Relaxed structures from a DFT study of a regular Hf-O bond near the interface of amorphous HfO2 on amorphous In2O3

They can include metastable forms and reference structures, such as a clean host or a free molecule. Learned potentials proposed many of the starting structures, and made any amorphous part.

A reaction's end (H2Hf40In52O158), relaxed in HSE06:
252
Lattice="11 0 0 0 11 0 0 0 26.2338" pbc="T T T"
O 10.873 9.491 0.021
Hf 7.717 8.114 0.242
Hf 5.55 5.515 0.343
O 9.519 7.166 0.301
O 5.786 9.46 0.29
O 10.991 4.532 0.389
O 3.853 6.46 0.529
In 9.831 0.227 0.641
O 1.042 0.85 0.569
In 1.779 5.673 0.591
O 7.735 0.838 0.739
O 2.711 3.667 0.99
O 2.739 9.708 1.1
In 5.726 0.348 1.398
In 0.754 2.894 1.414
In 4.231 8.311 1.381
O 3.782 1.285 1.606
O 6.489 7.136 1.623
O 8.637 9.325 1.698
O 9.894 1.959 1.918
In 10.719 8.32 1.906
In 7.94 2.863 2.033
O 5.575 4.619 2.115
O 1.494 7.224 2.071
In 2.102 0.163 2.45
O 6.117 2.027 2.624
In 4.202 3.084 2.692
O 0.996 4.74 2.883
O 8.299 4.74 2.94
O 0.216 10.153 3.06
O 1.345 1.956 3.289
O 5.636 10.231 3.258
In 6.589 5.916 3.425
O 4.186 7.611 3.366
In 7.469 9.235 3.364
In 10.158 5.331 3.608
In 2.355 6.471 3.785
O 10.071 7.436 3.753
In 10.274 1.482 3.95
O 8.243 2.065 4.117
O 3.488 4.534 4.152
O 7.207 7.576 4.453
O 2.653 10.591 4.517
In 6.333 0.994 4.572
O 4.354 2.044 4.647
In 1.587 3.619 4.64
O 10.446 3.447 4.805
In 4.2 9.092 4.855
O 7.885 10.487 4.947
In 0.773 9.596 5.025
O 2.223 8.064 5.289
O 6.417 5.026 5.399
In 8.29 3.59 5.57
O 9.217 5.488 5.649
O 1.289 5.599 5.55
In 8.971 7.515 5.636
O 10.691 0.476 5.69
In 4.786 3.759 5.804
In 3.194 0.905 6.133
O 6.673 2.408 6.234
O 5.062 10.727 6.172
O 1.81 2.548 6.406
O 10.348 8.909 6.449
O 4.625 7.964 6.63
In 8.982 10.548 6.669
In 10.768 4.936 6.964
In 2.609 6.751 6.98
In 6.011 6.375 7.132
O 4.172 5.254 7.194
O 7.59 7.872 7.163
O 9.634 3.129 7.446
In 0.323 1.594 7.523
O 4.197 2.389 7.458
O 1.881 10.932 7.636
In 5.982 1.395 7.881
In 5.697 9.375 7.883
O 1.553 5.022 8.12
O 7.387 10.782 8.056
O 10.054 6.42 8.268
O 10.114 0.114 8.39
O 1.653 7.702 8.541
In 2.959 3.635 8.556
O 7.274 5.172 8.595
In 0.406 9.33 8.591
O 4.698 10.995 9.019
In 8.276 7.185 9.057
O 5.945 7.699 9.101
O 1.482 2.197 9.346
In 8.713 3.517 9.357
In 2.663 0.408 9.621
O 6.62 2.405 9.597
In 0.656 6.081 9.663
O 9.591 8.864 9.678
O 10.44 4.388 10.037
In 8.616 10.802 9.993
O 4.059 4.288 10.128
In 6.049 4.497 10.167
O 1.413 9.981 10.439
O 9.32 1.812 10.624
O 6.705 10.049 10.814
In 5.598 0.865 10.868
In 0.364 2.894 11.097
O 7.935 7.308 11.152
In 5.693 7.99 11.155
H 4.141 9.916 11.224
O 3.627 1.345 11.261
O 7.829 4.253 11.309
O 3.569 7.395 11.279
O 0.458 7.135 11.415
O 1.685 4.697 11.564
O 5.754 5.903 11.722
In 9.696 8.264 11.792
In 3.666 5.405 11.949
In 1.985 8.56 11.853
H 4.131 9.862 11.976
O 9.053 10.275 12.058
In 8.294 2.583 12.434
O 6.75 1.185 12.506
O 0.966 1.583 12.721
In 7.679 5.871 12.717
O 10.243 3.673 12.884
In 0.229 5.499 12.92
In 3.036 2.269 13.056
O 4.463 3.716 13.111
O 5.831 8.689 13.172
In 7.211 10.254 13.204
O 0.206 9.038 13.268
In 10.514 10.991 13.308
O 9.511 6.781 13.369
O 3.096 9.062 13.553
O 9.285 1.553 14.007
O 7.213 3.465 14.172
O 1.626 3.897 14.234
O 3.996 6.082 14.169
O 3.663 0.997 14.572
Hf 0.13 2.645 14.602
O 6.75 5.999 14.561
O 0.791 6.421 14.708
Hf 4.519 8.087 14.709
O 8.744 9.266 14.674
Hf 5.419 4.322 14.794
In 2.254 10.427 14.836
O 6.91 0.339 15.138
O 0.519 0.54 15.118
Hf 10.446 8.017 15.108
Hf 2.441 5.499 15.51
Hf 7.948 2.197 15.608
O 9.692 3.619 15.657
O 1.196 8.827 15.713
O 6.161 8.393 15.832
O 3.615 3.864 15.932
O 3.869 9.754 16.065
Hf 4.938 0.617 16.183
O 5.912 2.592 16.254
O 9.244 6.519 16.258
O 3.33 7.191 16.316
Hf 7.163 6.826 16.43
Hf 8.097 10.062 16.473
O 9.153 0.819 16.584
O 0.906 2.436 16.601
O 5.723 5.35 16.689
O 10.048 9.351 16.897
Hf 9.4 4.729 17.285
Hf 0.099 0.762 17.397
O 1.75 5.054 17.359
Hf 2.264 8.519 17.383
O 8.041 3.228 17.464
O 6.26 10.707 17.463
O 3.669 1.161 17.612
Hf 2.584 3.124 17.638
O 7.833 8.364 17.747
O 1.527 10.412 17.871
Hf 6.247 3.981 17.991
O 0.662 7.481 18.134
O 7.655 5.608 18.239
O 4.412 3.427 18.557
O 10.619 4.439 18.779
Hf 9.912 8.605 18.809
O 8.489 10.361 18.819
O 1.515 1.669 18.946
O 10.1 1.533 19.041
Hf 6.578 9.663 19.11
O 3.185 9.043 19.185
Hf 2.934 0.147 19.367
Hf 1.212 5.816 19.362
O 5.846 7.832 19.386
O 2.144 3.888 19.626
O 3.138 6.288 19.565
O 9.044 7.186 19.91
O 4.98 10.71 19.909
Hf 0.254 2.912 20.127
O 6.144 4.447 20.078
Hf 7.146 6.383 20.222
O 10.505 9.875 20.247
Hf 8.96 0.567 20.433
Hf 4.106 3.641 20.525
Hf 4.026 7.673 20.51
O 7.225 1.772 20.615
O 0.495 7.398 20.647
O 3.678 1.678 20.788
O 7.199 10.213 21.056
O 0.293 4.884 21.173
O 1.938 10.724 21.209
O 9.614 2.438 21.342
O 8.435 5.109 21.292
Hf 5.646 0.746 21.538
O 5.475 6.641 21.504
Hf 0.847 9.071 21.733
Hf 7.446 3.471 21.84
Hf 9.908 6.507 21.843
O 1.113 2.445 21.985
O 3.211 4.69 21.974
O 7.803 7.553 22.02
O 2.779 8.053 22.045
O 5.385 2.826 22.142
O 9.338 0.08 22.379
O 10.012 8.487 22.647
O 4.271 10.914 22.737
Hf 2.497 1.051 22.807
Hf 8.047 9.526 22.89
Hf 1.333 4.422 23.002
O 6.453 4.77 23.192
O 0.678 6.435 23.177
Hf 10.248 1.745 23.28
Hf 6.456 6.794 23.383
O 6.792 0.291 23.521
O 8.225 2.741 23.509
Hf 4.435 4.383 23.626
O 6.149 8.822 23.634
O 0.843 0.565 23.817
O 3.015 2.8 23.815
O 1.139 9.003 23.834
O 9.265 6.231 23.925
O 10.776 3.61 23.986
O 4.546 6.425 23.972
Hf 2.601 7.288 24.014
O 2.506 5.201 24.486
Hf 5.023 10.287 24.549
Hf 10.463 7.842 24.701
O 8.567 8.968 24.803
O 3.156 0.437 24.873
O 3.495 8.914 24.919
O 9.381 1.083 25.018
Hf 7.456 1.727 25.102
In 9.425 4.667 25.297
O 6.878 6.549 25.412
O 4.986 3.89 25.522
Hf 1.76 10.122 25.531
O 5.5 1.112 25.59
O 1.25 7.303 25.601
In 3.566 2.243 25.882
O 7.885 3.536 26.173

A reaction's end (H2Hf40In52O158), relaxed in HSE06:
252
Lattice="11 0 0 0 11 0 0 0 26.2338" pbc="T T T"
O 10.883 9.495 0.034
Hf 7.712 8.125 0.248
Hf 5.492 5.556 0.306
O 9.513 7.183 0.322
O 5.798 9.481 0.283
O 10.962 4.533 0.404
O 3.795 6.495 0.545
In 9.824 0.221 0.643
O 1.053 0.856 0.557
O 7.736 0.833 0.736
In 1.737 5.685 0.68
O 2.701 3.678 0.989
O 2.756 9.726 1.113
In 5.727 0.37 1.389
In 0.751 2.883 1.38
In 4.253 8.332 1.402
O 3.785 1.304 1.602
O 6.43 7.191 1.62
O 8.636 9.34 1.706
O 9.894 1.962 1.9
In 10.704 8.355 1.924
In 7.944 2.881 2.014
O 5.553 4.657 2.079
O 1.483 7.288 2.104
In 2.111 0.184 2.449
O 6.118 2.058 2.607
In 4.201 3.114 2.674
O 1.007 4.796 2.86
O 8.282 4.764 2.92
O 0.205 10.199 3.069
O 5.628 10.252 3.245
O 1.348 1.985 3.268
In 6.564 5.938 3.403
O 4.185 7.625 3.386
In 7.454 9.251 3.362
In 10.146 5.35 3.577
In 2.348 6.514 3.803
O 10.057 7.452 3.752
In 10.279 1.494 3.928
O 8.248 2.082 4.097
O 3.488 4.559 4.144
O 7.199 7.587 4.441
In 6.333 1.022 4.55
O 2.661 10.617 4.499
O 4.356 2.069 4.628
In 1.586 3.649 4.614
O 10.449 3.474 4.76
In 4.197 9.117 4.856
O 7.873 10.507 4.942
In 0.782 9.64 5.034
O 2.217 8.103 5.306
O 6.41 5.047 5.382
In 8.294 3.608 5.548
O 1.295 5.623 5.543
O 9.217 5.503 5.629
In 8.967 7.529 5.623
O 10.685 0.504 5.676
In 4.78 3.785 5.789
In 3.196 0.936 6.109
O 6.677 2.429 6.21
O 5.073 10.75 6.153
O 1.808 2.58 6.383
O 10.344 8.932 6.441
O 4.624 7.979 6.619
In 8.978 10.575 6.652
In 10.769 4.956 6.943
In 2.614 6.766 6.98
In 6.015 6.394 7.113
O 7.589 7.895 7.142
O 4.176 5.271 7.2
O 4.196 2.412 7.433
O 9.634 3.152 7.42
In 0.329 1.62 7.506
O 1.881 10.949 7.572
In 5.983 1.415 7.85
In 5.702 9.391 7.857
O 1.55 5.027 8.106
O 7.393 10.804 8.066
O 10.039 6.419 8.259
O 10.119 0.143 8.359
In 2.955 3.644 8.543
O 1.639 7.699 8.529
In 0.378 9.319 8.538
O 7.269 5.188 8.583
O 4.698 0.012 8.973
In 8.265 7.207 9.046
O 5.952 7.718 9.076
O 1.496 2.196 9.335
In 8.71 3.55 9.34
In 2.66 0.391 9.568
O 6.604 2.426 9.566
O 9.567 8.883 9.627
In 0.644 6.072 9.652
In 8.637 10.851 9.95
O 10.447 4.379 10.034
O 4.047 4.232 10.15
In 6.034 4.511 10.148
O 1.388 9.986 10.34
O 9.306 1.862 10.597
In 5.569 0.886 10.821
O 6.615 10.05 10.85
In 0.362 2.885 11.104
O 7.936 7.349 11.14
In 5.652 8.041 11.125
O 3.559 7.464 11.243
O 3.6 1.174 11.297
O 7.807 4.295 11.31
O 0.425 7.129 11.389
O 1.676 4.726 11.551
O 5.715 5.944 11.667
In 9.704 8.312 11.765
In 1.948 8.61 11.778
In 3.646 5.429 11.933
O 9.038 10.325 11.953
O 6.728 1.271 12.437
In 8.3 2.633 12.437
O 0.986 1.628 12.741
In 7.635 5.932 12.685
O 10.227 3.711 12.9
In 0.224 5.531 12.913
In 3.052 2.229 13.032
O 4.447 3.712 13.116
In 7.183 10.344 13.083
O 5.868 8.667 13.177
O 0.279 9.064 13.157
O 9.474 6.837 13.386
O 3.095 9.115 13.465
In 10.369 10.893 13.462
O 9.268 1.573 13.991
O 3.84 6.125 14.071
O 7.215 3.374 14.23
O 1.597 3.932 14.249
O 6.702 5.943 14.519
O 8.988 9.622 14.504
O 3.646 0.964 14.573
Hf 0.131 2.64 14.573
Hf 4.319 8.061 14.622
O 0.758 6.417 14.728
H 6.53 8.335 14.651
Hf 5.454 4.231 14.808
In 2.192 10.423 14.765
O 6.884 0.253 15.085
O 0.519 0.575 15.147
Hf 10.322 7.911 15.147
Hf 2.404 5.457 15.501
H 8.347 7.952 15.463
Hf 7.947 2.065 15.637
O 6.187 8.373 15.575
O 9.662 3.442 15.729
O 1.118 8.859 15.706
O 3.617 3.847 15.934
O 3.808 9.7 16.041
Hf 4.928 0.573 16.169
O 5.881 2.507 16.245
O 3.323 7.174 16.277
O 9.346 6.221 16.351
Hf 7.318 6.72 16.447
Hf 8.094 9.874 16.408
O 9.163 0.648 16.596
O 0.928 2.465 16.612
O 5.781 5.264 16.669
O 9.912 8.999 16.954
Hf 2.272 8.555 17.325
Hf 0.103 0.808 17.397
Hf 9.402 4.523 17.379
O 1.792 5.032 17.39
O 6.288 10.675 17.423
O 7.99 3.056 17.532
O 3.626 1.079 17.595
Hf 2.609 3.098 17.644
O 7.471 8.283 17.693
Hf 6.248 3.916 18.008
O 1.379 10.351 17.966
O 0.782 7.438 18.145
O 7.683 5.51 18.274
O 4.434 3.329 18.576
O 10.681 4.392 18.834
O 8.553 10.192 18.854
O 10.085 1.541 19.031
O 1.522 1.649 18.959
Hf 10.134 8.573 18.957
Hf 6.592 9.638 19.092
O 3.192 9.014 19.17
Hf 2.931 0.117 19.389
Hf 1.272 5.783 19.354
O 5.828 7.85 19.524
O 2.176 3.856 19.64
O 3.196 6.22 19.635
O 9.035 7.221 19.885
O 4.985 10.721 19.883
O 6.13 4.446 20.086
Hf 0.282 2.884 20.152
Hf 7.14 6.378 20.233
Hf 8.97 0.525 20.43
O 10.565 9.939 20.358
Hf 4.118 3.636 20.536
O 7.243 1.764 20.614
O 0.459 7.462 20.603
Hf 4.027 7.656 20.556
O 3.678 1.661 20.809
O 7.198 10.216 21.058
O 0.325 4.901 21.183
O 1.987 10.692 21.244
O 9.641 2.41 21.345
O 8.447 5.107 21.29
Hf 5.651 0.736 21.517
O 5.464 6.59 21.565
Hf 7.458 3.459 21.842
Hf 0.88 9.074 21.81
Hf 9.91 6.513 21.852
O 1.135 2.441 22.009
O 3.218 4.669 21.993
O 7.812 7.538 22.018
O 5.4 2.817 22.142
O 2.776 8.025 22.096
O 9.311 0.086 22.394
O 10.014 8.486 22.672
O 4.298 10.901 22.738
Hf 2.53 1.048 22.817
Hf 8.04 9.525 22.898
Hf 1.34 4.428 23.008
O 6.481 4.745 23.217
O 0.673 6.449 23.173
Hf 10.265 1.73 23.28
Hf 6.488 6.769 23.403
O 6.806 0.266 23.543
O 8.243 2.725 23.502
Hf 4.451 4.373 23.63
O 6.152 8.798 23.641
O 0.858 0.532 23.798
O 3.041 2.79 23.832
O 9.255 6.227 23.926
O 1.144 8.982 23.888
O 10.786 3.601 23.991
O 4.588 6.397 24.072
Hf 2.613 7.267 24.076
O 2.515 5.193 24.478
Hf 5.037 10.28 24.555
Hf 10.457 7.836 24.726
O 8.565 8.97 24.815
O 3.17 0.431 24.87
O 3.503 8.909 24.945
O 9.4 1.075 25.021
Hf 7.468 1.71 25.094
In 9.419 4.647 25.282
O 6.906 6.537 25.438
O 4.982 3.891 25.535
Hf 1.773 10.133 25.549
O 5.505 1.121 25.583
O 1.227 7.256 25.623
In 3.574 2.248 25.884
O 7.899 3.511 26.158
